Relaxed structures from a DFT study of a free-standing (001) film of 9 cation layers cut from rutile (P42/mnm) TiO2; bare

They can include metastable forms, forms that only their symmetry keeps from distorting, and reference structures, such as a clean host or a free molecule. Many lattices were held, and may come from another functional. Learned potentials proposed many of the starting structures, and made any amorphous part.

A film (18 O and 9 Ti atoms), relaxed in r2SCAN+rVV10:
27
Lattice="4.5839 0 0 0 4.5839 0 0 0 26" pbc="T T F"
O 1.343 1.325 7.032
O 3.301 3.284 7.017
Ti 0.026 0.008 7.352
Ti 2.326 2.308 8.253
O 3.702 0.927 8.576
O 0.945 3.684 8.576
O 1.43 1.413 9.999
O 3.233 3.216 10.006
Ti 0.132 0.114 10.169
Ti 2.435 2.418 11.439
O 3.726 0.918 11.526
O 0.936 3.709 11.526
Ti 0.025 0.008 12.999
O 1.409 1.391 13.025
O 3.223 3.205 12.975
O 3.696 0.887 14.474
O 0.906 3.678 14.473
Ti 2.199 2.18 14.562
Ti 4.501 4.482 15.83
O 1.399 1.38 15.993
O 3.202 3.183 15.999
O 3.687 0.911 17.424
O 0.93 3.668 17.424
Ti 2.305 2.285 17.747
Ti 0.022 0.002 18.647
O 1.33 1.311 18.983
O 3.289 3.269 18.968
